Relaxed structures: Pnma NdGaO3(110) on P21 Te2O5(001)

1 cell of NdGaO3(110) on 2 of Te2O5(001), with [001] along [100]; the film is strained by −1.0% and −1.1% in the plane and +0.6% along its normal. The learned potential PET-MAD placed the film on the substrate, for up to three pairs of terminations. DFT then relaxed up to 6 Å on each side of the interface, with the rest of the substrate held and the rest of the film rigid, and the same atoms of each slab alone.

The interface (18 Ga, 18 Nd, 114 O and 24 Te atoms), relaxed in r2SCAN+rVV10:
174
Lattice="0 5.3706 0 -9.3615 0 0 0 0 57.6" pbc="T T F"
O -7.599 0.84 6.826
O -2.918 0.84 6.826
Te -9.09 1.297 7.711
Te -4.409 1.297 7.711
O -8.411 2.681 8.939
O -3.73 2.681 8.939
O -8.939 5.297 9.093
O -4.258 5.297 9.093
O -6.363 1.237 9.911
O -1.682 1.237 9.911
O -6.292 3.908 9.947
O -1.611 3.908 9.947
Te -7.532 2.623 10.623
Te -2.852 2.623 10.623
Te -5.209 5.284 10.771
Te -0.529 5.284 10.771
O -8.628 3.983 11.442
O -3.947 3.983 11.442
O -8.686 1.296 11.467
O -4.005 1.296 11.467
O -6.567 2.541 12.283
O -1.886 2.541 12.283
O -6.036 5.239 12.464
O -1.356 5.239 12.464
Te -7.012 1.25 13.644
Te -2.331 1.25 13.644
O -5.369 1.565 14.48
O -0.688 1.565 14.48
O -7.709 2.97 14.577
O -3.029 2.97 14.577
Te -9.352 3.286 15.414
Te -4.672 3.286 15.414
O -8.377 4.667 16.593
O -3.696 4.667 16.593
O -8.923 2.013 16.776
O -4.242 2.013 16.776
O -6.311 0.617 17.615
O -1.63 0.617 17.615
O -6.297 3.296 17.577
O -1.616 3.296 17.577
Te -7.526 4.66 18.246
Te -2.845 4.66 18.246
Te -5.186 1.944 18.439
Te -0.505 1.944 18.439
O -8.651 0.617 19.07
O -3.97 0.617 19.07
O -8.637 3.308 19.108
O -3.957 3.308 19.108
O -6.583 4.591 19.908
O -1.902 4.591 19.908
O -6.036 1.937 20.091
O -1.356 1.937 20.091
Te -7.012 3.318 21.271
Te -2.331 3.318 21.271
O -5.369 3.634 22.107
O -0.688 3.634 22.107
O -7.709 5.039 22.204
O -3.029 5.039 22.204
Te -9.352 5.354 23.041
Te -4.672 5.354 23.041
O -3.654 1.319 24.222
O -8.321 1.288 24.295
O -8.987 4.011 24.367
O -4.36 4.022 24.377
O -1.895 5.03 25.202
O -1.44 2.336 25.28
O -6.162 2.341 25.389
O -6.597 4.994 25.382
Te -2.858 1.208 25.925
Te -7.576 1.184 26.024
Te -0.577 3.891 26.01
Te -5.213 3.859 26.083
O -4.258 0.097 26.64
O -3.702 2.788 26.608
O -9.041 0.065 26.69
O -8.603 2.724 26.748
O -2.086 0.963 27.672
O -6.985 1.065 27.784
O -1.339 3.75 27.764
O -5.667 3.706 27.878
Te -2.847 4.655 28.793
Te -7.325 4.48 28.883
Nd -0.247 1.89 29.43
O -2.215 3.237 29.952
O -7.301 2.831 30.088
O -8.956 5.074 30.085
O -6.221 5.369 30.119
O -2.144 0.42 30.195
Ga -6.148 1.639 31.178
Ga -1.327 4.359 31.325
O -0.349 2.764 31.693
O -4.861 0.661 32.237
O -5.583 3.157 32.245
Nd -7.647 4.311 32.152
O -7.503 1.248 32.422
Nd -2.812 1.687 32.439
O -2.774 3.996 32.484
O -0.694 0.172 32.627
Ga -4.481 4.41 33.246
Ga -9.143 1.7 33.356
O -8.318 3.265 34.115
Nd -6.105 1.736 34.362
O -1.42 2.099 34.376
O -3.429 0.24 34.473
O -4.059 2.929 34.546
O -6.044 4.753 34.483
Nd -1.329 4.452 34.669
O -8.55 0.584 34.869
Ga -2.953 1.713 35.603
Ga -7.638 4.403 35.604
O -6.776 2.839 36.37
O -9.27 4.032 36.628
Nd -4.595 4.321 36.554
O -1.869 0.528 36.71
O -4.518 1.37 36.76
O -2.443 3.152 36.783
Nd -9.083 1.683 36.898
O -6.963 0.129 37.109
Ga -6.045 1.7 37.856
Ga -1.362 4.386 37.857
O -5.124 3.272 38.603
Nd -3.008 1.719 38.816
O -0.282 0.248 38.931
O -7.571 2.03 38.953
O -0.857 2.873 39
O -2.817 4.739 39.087
Nd -7.493 4.451 39.161
O -5.312 0.561 39.341
Ga -9.146 1.701 40.109
Ga -4.464 4.386 40.111
O -3.616 2.839 40.876
O -6.111 4.032 41.134
Nd -1.435 4.321 41.06
O -8.07 0.528 41.216
O -1.358 1.37 41.266
O -8.644 3.152 41.288
Nd -5.923 1.683 41.404
O -3.803 0.129 41.615
Ga -2.885 1.7 42.362
Ga -7.564 4.386 42.363
O -1.964 3.272 43.109
Nd -9.21 1.719 43.321
O -6.484 0.248 43.437
O -4.411 2.03 43.458
O -7.059 2.873 43.506
O -9.019 4.739 43.593
Nd -4.333 4.451 43.666
O -2.152 0.561 43.847
Ga -5.986 1.701 44.615
Ga -1.304 4.386 44.616
O -0.511 2.803 45.396
Nd -7.566 4.368 45.62
O -4.948 0.44 45.698
O -7.519 1.383 45.785
O -5.424 3.132 45.824
O -2.885 4.091 45.782
Nd -2.86 1.696 45.864
O -0.607 0.144 46.092
Ga -9.117 1.693 46.828
Ga -4.489 4.407 47.037
O -8.337 3.27 47.554
O -3.405 0.295 48.014
Nd -6.13 1.766 47.973
O -1.292 2.017 48.048
O -6.117 4.74 48.007
O -3.914 2.932 48.145
Nd -1.283 4.446 48.082
O -8.411 0.603 48.398
Ga -2.921 1.734 49.087
Ga -7.665 4.234 49.057
O -7.003 2.679 49.904
O -9.33 4.174 50.057
Nd -9.242 1.8 50.289
O -2.124 1.576 50.639

The strained slab of Pnma NdGaO3(110) alone (18 Ga, 18 Nd and 54 O atoms), relaxed in r2SCAN+rVV10:
90
Lattice="0 5.3706 0 -9.3615 0 0 0 0 34.56" pbc="T T F"
O -6.875 1.928 6.867
Nd -9.096 1.623 7.182
O -9.021 4.652 7.376
O -1.95 0.776 7.567
Ga -6.011 1.736 8.379
Ga -1.323 4.569 8.371
O -0.457 2.829 9.037
O -4.909 0.643 9.34
Nd -7.739 4.354 9.328
O -7.612 1.315 9.436
O -5.665 3.235 9.447
O -2.847 3.981 9.372
Nd -2.73 1.658 9.539
O -0.642 0.152 9.897
Ga -4.451 4.418 10.379
Ga -9.166 1.732 10.599
O -8.271 3.284 11.306
Nd -6.12 1.78 11.523
O -3.383 0.238 11.577
O -1.4 2.121 11.62
O -4.047 2.961 11.7
O -6.002 4.814 11.678
Nd -1.309 4.445 11.856
O -8.473 0.63 12.048
Ga -2.948 1.727 12.755
Ga -7.602 4.436 12.782
O -6.764 2.862 13.541
Nd -4.582 4.345 13.725
O -9.258 4.056 13.798
O -1.856 0.552 13.88
O -4.506 1.394 13.931
O -2.43 3.176 13.953
Nd -9.07 1.706 14.068
O -6.95 0.153 14.279
Ga -6.032 1.724 15.026
Ga -1.35 4.41 15.027
O -5.112 3.296 15.774
Nd -2.996 1.743 15.986
O -0.27 0.272 16.101
O -7.558 2.054 16.123
O -0.845 2.896 16.17
Nd -7.481 4.474 16.331
O -2.805 4.763 16.257
O -5.299 0.585 16.511
Ga -9.134 1.725 17.28
Ga -4.452 4.41 17.281
O -3.604 2.862 18.046
Nd -1.422 4.345 18.23
O -6.098 4.056 18.304
O -8.057 0.552 18.386
O -1.346 1.394 18.436
O -8.632 3.176 18.459
Nd -5.91 1.706 18.574
O -3.79 0.153 18.785
Ga -2.872 1.724 19.532
Ga -7.551 4.41 19.533
O -1.952 3.296 20.279
Nd -9.197 1.743 20.492
O -6.471 0.272 20.607
O -4.398 2.054 20.629
O -7.046 2.896 20.676
Nd -4.321 4.474 20.837
O -9.006 4.763 20.763
O -2.139 0.585 21.017
Ga -5.974 1.725 21.785
Ga -1.292 4.41 21.787
O -0.499 2.827 22.567
Nd -7.553 4.392 22.79
O -4.936 0.464 22.869
O -7.506 1.406 22.955
Nd -2.847 1.72 23.034
O -5.412 3.156 22.994
O -2.873 4.115 22.953
O -0.594 0.167 23.262
Ga -9.104 1.717 23.998
Ga -4.476 4.43 24.207
O -8.324 3.293 24.724
Nd -6.118 1.79 25.143
O -3.393 0.319 25.184
O -1.28 2.04 25.218
O -6.104 4.764 25.177
O -3.902 2.955 25.315
Nd -1.271 4.469 25.253
O -8.399 0.627 25.568
Ga -7.652 4.258 26.227
Ga -2.909 1.758 26.257
O -6.991 2.703 27.074
O -9.317 4.198 27.227
Nd -9.23 1.824 27.459
O -2.112 1.6 27.809

The interface (18 Ga, 18 Nd, 114 O and 24 Te atoms), relaxed in r2SCAN+rVV10:
174
Lattice="0 5.3706 0 -9.3615 0 0 0 0 57.6" pbc="T T F"
O -7.599 0.84 6.964
O -2.918 0.84 6.964
Te -9.09 1.297 7.849
Te -4.409 1.297 7.849
O -8.411 2.681 9.077
O -3.73 2.681 9.077
O -8.939 5.297 9.231
O -4.258 5.297 9.231
O -6.363 1.237 10.049
O -1.682 1.237 10.049
O -6.292 3.908 10.085
O -1.611 3.908 10.085
Te -7.532 2.623 10.761
Te -2.852 2.623 10.761
Te -5.209 5.284 10.909
Te -0.529 5.284 10.909
O -8.686 1.296 11.605
O -4.005 1.296 11.605
O -8.628 3.983 11.58
O -3.947 3.983 11.58
O -6.567 2.541 12.421
O -1.886 2.541 12.421
O -6.036 5.239 12.602
O -1.356 5.239 12.602
Te -7.012 1.25 13.782
Te -2.331 1.25 13.782
O -5.369 1.565 14.618
O -0.688 1.565 14.618
O -7.709 2.97 14.715
O -3.029 2.97 14.715
Te -9.352 3.286 15.552
Te -4.672 3.286 15.552
O -8.377 4.667 16.731
O -3.696 4.667 16.731
O -8.923 2.013 16.914
O -4.242 2.013 16.914
O -6.297 3.296 17.715
O -1.616 3.296 17.715
O -6.311 0.617 17.753
O -1.63 0.617 17.753
Te -7.526 4.66 18.384
Te -2.845 4.66 18.384
Te -5.186 1.944 18.576
Te -0.505 1.944 18.576
O -8.651 0.617 19.208
O -3.97 0.617 19.208
O -8.637 3.308 19.245
O -3.957 3.308 19.245
O -6.583 4.591 20.046
O -1.902 4.591 20.046
O -6.036 1.937 20.229
O -1.356 1.937 20.229
Te -7.012 3.318 21.409
Te -2.331 3.318 21.409
O -5.369 3.634 22.245
O -0.688 3.634 22.245
O -7.709 5.039 22.343
O -3.029 5.039 22.343
Te -9.352 5.354 23.179
Te -4.672 5.354 23.179
O -8.33 1.308 24.357
O -3.604 1.281 24.427
O -9.061 4.032 24.523
O -4.302 4.03 24.518
O -6.608 5.005 25.334
O -6.105 2.32 25.413
O -1.453 2.335 25.555
O -1.936 4.961 25.611
Te -7.538 1.199 26.066
Te -5.285 3.896 26.148
Te -2.885 1.192 26.162
Te -0.493 3.853 26.256
O -8.318 2.811 26.712
O -8.951 0.116 26.789
O -4.395 0.093 26.802
O -3.961 2.723 26.874
O -6.77 0.953 27.786
O -2.364 1.164 27.948
O -6 3.734 27.958
O -0.842 3.65 28.068
Te -2.589 4.464 28.902
Te -7.433 4.615 29.059
Nd -4.817 1.856 29.342
O -4.149 5.168 30.019
O -6.634 0.454 30.238
O -2.816 2.949 30.224
O -1.591 5.304 30.245
O -6.805 3.181 30.296
Ga -7.543 1.86 31.508
Ga -3.052 4.57 31.568
O -8.698 0.494 31.944
Nd -1.323 1.798 32.039
O -6.064 1.533 32.509
O -3.305 0.802 32.589
O -4.247 3.596 32.59
O -8.343 3.129 32.692
O -1.577 4.043 32.666
Nd -6.3 4.584 32.66
Ga -9.327 4.646 33.523
Ga -4.54 1.97 33.569
O -0.844 0.876 34.245
Nd -2.927 4.693 34.616
O -7.701 5.055 34.56
O -5.04 0.437 34.737
O -5.777 3.11 34.701
Nd -7.856 2.025 34.888
O -3.138 2.372 34.87
O -0.518 3.533 35.091
Ga -1.486 1.979 35.807
Ga -6.156 4.635 35.826
O -2.339 0.406 36.601
Nd -4.521 1.888 36.785
O -9.206 1.599 36.859
O -7.247 3.466 36.941
O -6.673 0.719 37.014
O -4.597 4.307 36.991
Nd -0.032 4.62 37.129
O -2.152 3.067 37.34
Ga -7.753 1.953 38.088
Ga -3.071 4.637 38.087
O -3.991 0.839 38.834
Nd -6.107 4.657 39.046
O -8.258 0.439 39.231
O -8.833 3.186 39.162
O -1.544 4.967 39.183
O -6.298 2.306 39.318
Nd -1.622 2.017 39.392
O -3.804 3.499 39.572
Ga -4.651 1.953 40.342
Ga -9.331 4.638 40.34
O -5.499 0.406 41.107
Nd -7.681 1.888 41.291
O -3.005 1.599 41.365
O -1.045 3.466 41.447
O -0.471 0.719 41.519
O -7.757 4.307 41.497
Nd -3.192 4.62 41.635
O -5.312 3.067 41.846
Ga -1.551 1.953 42.594
Ga -6.231 4.637 42.593
O -7.151 0.839 43.34
Nd -9.267 4.657 43.552
O -2.057 0.439 43.736
O -2.631 3.186 43.668
O -4.704 4.967 43.689
O -0.097 2.306 43.824
Nd -4.782 2.017 43.897
O -6.964 3.499 44.078
Ga -7.811 1.953 44.847
Ga -3.129 4.638 44.846
O -8.696 0.406 45.68
Nd -1.479 1.903 45.839
O -6.242 1.628 45.948
O -4.231 3.45 45.911
O -3.607 0.778 45.995
O -1.626 4.288 46.135
Nd -6.339 4.602 46.137
O -8.525 3.086 46.318
Ga -4.689 2.005 47.101
Ga -9.357 4.583 47.192
O -0.861 0.759 47.965
O -5.082 0.482 48.201
O -3.156 2.437 48.231
O -7.718 4.906 48.195
O -5.813 3.124 48.259
Nd -3.001 4.776 48.282
Nd -7.875 1.951 48.395
O -0.571 3.392 48.825
Ga -1.603 1.962 49.214
Ga -6.184 4.835 49.386
O -2.513 0.933 50.348
O -6.759 1.061 50.281
Nd -4.671 1.972 50.393
O -4.804 4.245 50.472

The strained slab of Pnma NdGaO3(110) alone (18 Ga, 18 Nd and 54 O atoms), relaxed in r2SCAN+rVV10:
90
Lattice="0 5.3706 0 -9.3615 0 0 0 0 33.6" pbc="T T F"
O -4.456 5.029 6.795
Nd -4.54 1.906 6.909
O -2.475 2.843 6.926
O -6.645 2.99 6.915
Ga -3.04 4.427 7.821
Ga -7.579 1.91 7.989
O -8.69 0.52 8.307
Nd -1.292 1.949 8.743
O -6.014 1.371 8.911
Nd -6.216 4.451 8.901
O -3.308 0.782 8.956
O -4.162 3.418 9.005
O -1.489 4.281 9.013
O -8.321 3.115 9.245
Ga -9.211 4.696 9.964
Ga -4.519 1.883 10.093
O -0.728 0.836 10.806
Nd -2.826 4.686 11.015
O -7.578 5.059 10.971
O -5.707 3.068 11.133
O -4.91 0.42 11.26
O -3.013 2.351 11.265
Nd -7.794 2.004 11.372
O -0.484 3.519 11.514
Ga -6.09 4.614 12.247
Ga -1.418 1.961 12.3
O -2.276 0.384 13.059
Nd -4.458 1.866 13.243
O -9.143 1.577 13.316
O -7.184 3.444 13.398
O -4.534 4.285 13.449
O -6.609 0.697 13.471
Nd -9.331 4.598 13.586
O -2.089 3.045 13.798
Ga -7.69 1.931 14.546
Ga -3.007 4.615 14.545
O -3.928 0.817 15.292
Nd -6.044 4.635 15.504
O -8.77 3.164 15.619
O -1.481 4.945 15.641
O -8.195 0.417 15.688
Nd -1.559 1.995 15.849
O -6.235 2.284 15.775
O -3.741 3.477 16.03
Ga -4.588 1.931 16.799
Ga -9.268 4.616 16.798
O -5.436 0.384 17.565
Nd -7.618 1.866 17.749
O -2.942 1.577 17.822
O -0.982 3.444 17.904
O -0.408 0.697 17.977
O -7.694 4.285 17.955
Nd -3.129 4.598 18.092
O -5.249 3.045 18.303
Ga -1.488 1.931 19.052
Ga -6.168 4.615 19.05
O -7.088 0.817 19.798
Nd -9.204 4.635 20.01
O -2.568 3.164 20.125
O -4.641 4.945 20.147
O -1.994 0.417 20.194
O -0.033 2.284 20.281
Nd -4.719 1.995 20.355
O -6.901 3.477 20.535
Ga -7.748 1.931 21.305
Ga -3.066 4.616 21.304
O -8.633 0.384 22.138
Nd -1.416 1.881 22.297
O -6.179 1.606 22.406
O -4.168 3.428 22.368
O -3.544 0.756 22.453
O -1.563 4.266 22.593
Nd -6.275 4.58 22.595
O -8.462 3.063 22.775
Ga -4.626 1.983 23.559
Ga -9.294 4.561 23.649
O -0.798 0.737 24.422
O -5.019 0.46 24.659
O -3.093 2.415 24.689
O -5.75 3.103 24.716
Nd -2.938 4.754 24.74
O -7.654 4.884 24.653
Nd -7.811 1.929 24.852
O -0.508 3.37 25.282
Ga -1.54 1.94 25.672
Ga -6.121 4.813 25.843
O -6.696 1.039 26.739
O -2.45 0.911 26.806
Nd -4.607 1.95 26.851
O -4.741 4.223 26.929
